Relaxed surfaces of UGe3 (Pm-3m)

Miller indices refer to the conventional cell with roughly a = 4.2 Å. A slab's termination, or an adsorbate's site, needn't be the most stable one. Unless it was free, the lattice is the bulk crystal's, which may come from another functional.

A (100) slab (12 Ge and 4 U atoms, net moment 0.6 μB), relaxed in RPBE with the first 8 atoms held:
16
Lattice="4.2464 0 0 0 4.2464 0 0 0 30.239" pbc="T T F"
Ge 2.123 0 6.34
Ge 0 2.123 6.34
Ge 2.123 2.123 8.384
U 0 0 8.632
Ge 2.123 0 10.694
Ge 0 2.123 10.694
U 0 0 12.811
Ge 2.123 2.123 12.811
Ge 2.123 0 14.932
Ge 0 2.123 14.932
U 0 0 17.045
Ge 2.123 2.123 17.071
Ge 2.123 0 19.167
Ge 0 2.123 19.167
U 0 0 21.131
Ge 2.123 2.123 21.469

A (100) slab with CH3 added as an adsorbate (1 C, 24 Ge, 3 H and 8 U atoms, net moment 1.4 μB), relaxed in RPBE with the first 16 atoms held:
36
Lattice="4.2464 4.2464 0 -4.2464 4.2464 0 0 0 30.239" pbc="T T F"
Ge -2.123 2.123 6.277
Ge 2.123 2.123 6.277
U 0 0 6.613
U 0 4.246 6.613
Ge 0 2.123 8.578
Ge -2.123 4.246 8.578
Ge 2.123 4.246 8.578
Ge 0 6.37 8.578
U 0 0 10.694
Ge -2.123 2.123 10.694
Ge 2.123 2.123 10.694
U 0 4.246 10.694
Ge 0 2.123 12.811
Ge -2.123 4.246 12.811
Ge 2.123 4.246 12.811
Ge 0 6.37 12.811
U 0 0.006 14.929
U 0 4.24 14.929
Ge -2.121 6.37 14.925
Ge 2.121 6.37 14.934
Ge 0.02 6.37 17.019
Ge -0.041 2.123 17.079
Ge -2.123 4.236 17.054
Ge 2.123 4.259 17.055
U 0.004 4.338 19.146
U 0.008 8.401 19.146
Ge 2.007 2.126 19.176
Ge -2.02 2.121 19.259
Ge 2.075 3.987 21.243
Ge -2.175 4.524 21.245
Ge 0.016 2.125 21.405
Ge -0.183 6.371 21.52
C 0.191 6.362 23.51
H 1.274 6.425 23.667
H -0.194 5.432 23.943
H -0.303 7.224 23.973

A (100) slab with CH3 added as an adsorbate (1 C, 24 Ge, 3 H and 8 U atoms, net moment 1.8 μB), relaxed in RPBE with the first 16 atoms held:
36
Lattice="4.2464 4.2464 0 -4.2464 4.2464 0 0 0 30.239" pbc="T T F"
Ge 0 2.123 6.34
Ge -2.123 4.246 6.34
Ge 2.123 4.246 6.34
Ge 0 6.37 6.34
Ge -2.123 2.123 8.384
Ge 2.123 2.123 8.384
U 0 0 8.632
U 0 4.246 8.632
Ge 0 2.123 10.694
Ge -2.123 4.246 10.694
Ge 2.123 4.246 10.694
Ge 0 6.37 10.694
U 0 0 12.811
Ge -2.123 2.123 12.811
Ge 2.123 2.123 12.811
U 0 4.246 12.811
Ge 0 2.131 14.929
Ge -2.116 4.246 14.929
Ge 2.116 4.246 14.929
Ge 0 6.362 14.929
U 0 -0.001 17.023
Ge -2.123 2.122 17.067
Ge 2.123 2.123 17.067
U 0 4.246 17.062
Ge 0.001 2.08 19.172
Ge -2.164 4.244 19.17
Ge 2.165 4.244 19.171
Ge 0.001 6.409 19.169
U -0.001 4.248 21.088
U 0.004 8.483 21.305
Ge -2.118 2.121 21.379
Ge 2.118 2.125 21.379
C 0.026 8.424 23.715
H -3.276 4.598 24.103
H 3.439 4.794 24.096
H -0.088 7.403 24.115

A (100) slab (24 Ge and 8 U atoms, net moment 1 μB), relaxed in RPBE with the first 16 atoms held:
32
Lattice="4.2464 4.2464 0 -4.2464 4.2464 0 0 0 30.239" pbc="T T F"
Ge -2.123 2.123 6.277
Ge 2.123 2.123 6.277
U 0 0 6.613
U 0 4.246 6.613
Ge 0 2.123 8.578
Ge -2.123 4.246 8.578
Ge 2.123 4.246 8.578
Ge 0 6.37 8.578
U 0 0 10.694
Ge -2.123 2.123 10.694
Ge 2.123 2.123 10.694
U 0 4.246 10.694
Ge 0 2.123 12.811
Ge -2.123 4.246 12.811
Ge 2.123 4.246 12.811
Ge 0 6.37 12.811
U -0.001 0.001 14.929
Ge 2.122 2.123 14.926
U -0.001 4.246 14.929
Ge 2.122 6.37 14.945
Ge -2.126 4.229 17.048
Ge 2.12 4.265 17.049
Ge 0.013 6.369 17.046
Ge -0.024 2.123 17.051
U 4.241 4.241 19.11
U -0.006 4.252 19.11
Ge -2.123 2.123 19.321
Ge 2.11 2.124 19.35
Ge 0.115 2.124 21.396
Ge 2.118 4.105 21.4
Ge -2.128 4.396 21.4
Ge -0.176 6.371 21.4
